Relaxed structures from a DFT study of a Si dangling bond (backed by two N and one O) near the interface of Si4O5N2 on Si(001)

They can include metastable forms and reference structures, such as a clean host or a free molecule. Learned potentials proposed many of the starting structures, and made any amorphous part.

A reaction's end (ClH7N22O54Si154), relaxed in HSE06:
238
Lattice="11.5491 0 0 0 11.5491 0 -0.5436 -0.5228 28.8671" pbc="T T T"
O 10.927 7.288 0.164
O 0.399 11.351 0.329
O 3.308 11.321 0.356
Si 10.308 11.419 0.523
Si 9.308 3.831 0.57
O 5.149 6.033 0.614
Si 4.948 11.256 0.649
Si 2.2 3.563 0.658
Si 4.572 7.54 0.69
Si 5.184 3.29 0.83
Si 9.49 7.445 1.009
Si 2.274 7.582 1.047
Si 1.85 11.351 1.143
Si 9.571 1.789 1.829
O 5.556 8.072 1.873
Si 5.471 5.237 2.049
Si 1.802 5.518 2.043
Si 9.564 9.576 1.973
Si 5.486 1.467 2.144
Si 1.847 1.832 2.241
Si 9.391 5.509 2.228
Si 5.54 9.664 2.307
Si 1.821 9.422 2.398
Si 7.589 1.72 3.268
Si 11.363 1.86 3.421
Si 7.4 5.598 3.418
Si 11.409 5.552 3.437
Si 7.627 9.648 3.398
Si 3.655 5.559 3.52
Si 11.342 9.453 3.529
Si 3.703 1.726 3.641
Si 3.693 9.566 3.753
Si 7.504 3.646 4.738
Si 7.506 7.604 4.706
Si 7.59 -0.067 4.821
Si 11.36 7.492 4.818
Si 11.368 11.448 4.787
Si 3.707 3.686 4.924
Si 11.384 3.701 4.869
Si 3.704 7.512 4.882
Si 3.648 11.449 5.058
Si 9.411 7.527 6.139
Si 9.483 -0.107 6.193
Si 1.753 3.682 6.239
Si 5.653 3.669 6.219
Si 9.419 3.697 6.166
Si 1.74 7.53 6.189
Si 5.649 7.551 6.186
Si 5.666 11.424 6.222
Si 1.672 11.433 6.253
Si 9.424 5.625 7.541
Si 1.715 9.473 7.53
Si 5.625 9.479 7.549
Si 9.45 9.476 7.505
Si 1.732 1.777 7.606
Si 5.634 1.763 7.593
Si 9.46 1.79 7.57
Si 1.751 5.626 7.578
Si 5.655 5.623 7.553
Si 3.684 1.749 8.914
Si 7.543 1.756 8.94
Si 11.375 1.776 8.947
Si 3.703 5.63 8.913
Si 7.539 5.627 8.948
Si 11.36 5.628 8.922
Si 3.654 9.494 8.863
Si 7.545 9.488 8.905
Si 11.364 9.484 8.894
Si 3.664 7.596 10.245
Si -0.165 -0.162 10.298
Si 3.664 -0.17 10.275
Si 7.531 -0.162 10.314
Si -0.162 3.688 10.28
Si 3.687 3.671 10.252
Si 7.529 3.677 10.27
Si -0.166 7.587 10.26
Si 7.538 7.581 10.273
Si 5.569 -0.161 11.65
Si 9.453 3.631 11.596
Si 1.776 3.655 11.63
Si 5.6 3.676 11.614
Si 1.752 7.561 11.645
Si 9.473 7.608 11.614
Si 5.587 7.661 11.596
Si 1.768 -0.172 11.677
Si 9.469 -0.154 11.666
Si 9.511 5.603 12.803
Si 5.54 5.689 12.82
Si 1.763 5.588 12.95
Si 5.566 1.756 13.007
Si 9.452 1.756 13.043
Si 1.747 1.75 13.053
Si 1.804 9.463 13.069
Si 5.617 9.524 13.095
Si 9.461 9.499 13.055
Si 7.539 5.753 13.973
Si -0.204 5.44 14.237
Si 3.704 5.671 14.29
Si -0.184 1.701 14.438
Si 7.488 1.72 14.364
Si 3.676 1.808 14.425
Si -0.149 9.418 14.392
Si 3.714 9.46 14.51
Si 7.565 9.637 14.481
Si 7.345 3.862 15.252
Si -0.125 7.362 15.523
Si 7.559 7.533 15.485
Si 3.616 3.807 15.726
Si -0.2 -0.246 15.813
Si 3.725 -0.104 15.806
Si -0.256 3.615 15.818
Si 3.738 7.473 15.846
Si 7.611 -0.014 16.044
Si 9.074 3.863 16.727
Si 5.634 4.444 16.757
Si 5.819 6.795 16.832
Si 9.472 7.081 16.753
Si 1.693 6.874 16.913
Si 1.736 0.185 17.012
H 1.718 1.685 16.999
Si 1.71 4.37 17.048
Si 5.565 -0.033 17.304
N 9.303 5.428 17.399
Si 9.652 -0.053 17.483
O 8.301 2.753 17.739
O 1.383 7.829 18.221
O 5.36 10.132 18.218
O 6.058 3.958 18.301
O 6.515 7.047 18.3
N 5.63 1.361 18.404
N 9.726 7.644 18.396
O 10.229 1.093 18.538
O 1.978 3.709 18.534
O 9.382 10.232 18.469
Si 6.901 2.596 18.573
Si 9.712 6.015 18.929
Si 1.833 -0.043 19.348
O 11.144 5.476 19.447
Si 9.338 8.931 19.428
O 3.405 8.693 19.545
N 3.547 -0.085 19.6
Si 4.416 9.962 19.552
Si 1.805 8.382 19.673
Si 4.529 1.338 19.774
Si 7.165 7.011 19.77
N 1.034 1.495 19.935
Si 10.86 1.319 20.035
Si 1.914 3.046 20.016
N 1.173 9.995 20.035
O 7.415 2.287 20.065
N 8.505 5.92 20.113
N 7.758 8.616 20.063
N 3.47 2.528 20.564
O 1.356 7.119 20.676
O 10.35 9.038 20.743
O 7.543 -0.325 20.82
Si 0.443 5.721 20.811
Cl 5.572 6.339 20.84
O 5.384 9.726 20.823
O 10.61 -0.004 20.917
O 10.143 2.495 20.896
O 1.319 4.311 20.951
Si 6.982 9.73 21.095
Si 7.045 1.177 21.208
Si -0.108 10.19 21.172
N 5.365 1.175 21.313
Si 9.013 5.664 21.733
N 10.75 5.893 22.026
H 2.905 0.516 22.075
Si 3.881 1.609 22.061
O 8.638 4.169 22.217
Si 9.245 2.677 22.258
O 7.981 1.667 22.428
H 3.487 4.93 22.499
O 8.094 6.72 22.553
O 7.294 9.28 22.628
O 0.542 10.353 22.661
H 3.729 4.862 23.199
Si 7.232 7.828 23.347
O 5.651 7.462 23.444
O 3.972 2.022 23.636
O 10.147 2.438 23.567
H 1.385 4.915 23.682
Si 10.952 6.18 23.721
O 10.781 7.764 24.073
Si 1.006 10.884 24.152
N 0.841 5.475 24.323
O 2.506 -0.057 24.362
H 7.065 4.404 24.352
O 3.234 8.095 24.376
O 9.638 5.554 24.456
O 0.041 0.543 24.6
Si 4.711 7.528 24.745
Si 3.588 1.035 24.91
Si 10.484 1.661 24.938
N 7.843 7.764 24.945
N 0.882 9.484 25.128
N 7.11 4.971 25.185
Si 8.386 6.102 25.33
O 4.905 0.252 25.434
O 4.607 6.041 25.42
Si 10.906 8.758 25.352
O 9.791 9.916 25.47
O 9.215 0.918 25.615
Si 2.195 8.503 25.572
N 5.379 8.63 25.875
O 11.015 2.766 25.978
Si 1.345 5.551 25.971
O 3.052 1.964 26.121
Si 7.062 8.839 26.067
N 7.274 10.559 26.055
Si 5.745 5.157 26.197
O 1.817 7.074 26.242
Si 8.903 11.021 26.27
O 2.477 4.471 26.389
Si 5.922 -0.081 26.67
O 10.897 7.904 26.719
O 2.952 9.379 26.686
N 5.103 3.685 26.809
Si 3.408 3.295 27.011
N -0.001 5.246 27.003
N 8.878 6.162 26.951
Si 4.445 9.113 27.214
O 6.47 1.304 27.306
Si -0.399 3.606 27.344
O 6.31 6.035 27.449
Si 10.467 6.508 27.428
O 7.469 8.383 27.577
Si 6.072 2.754 27.941
N 5.094 10.551 27.909
O 9.23 11.025 27.861
Si 7.644 6.8 27.962
O 0.712 2.841 28.219
O 9.875 3.577 28.301
O 4.366 7.911 28.27
O 7.424 3.426 28.51
H 1.221 7.29 28.553
N 3.187 2.994 28.726
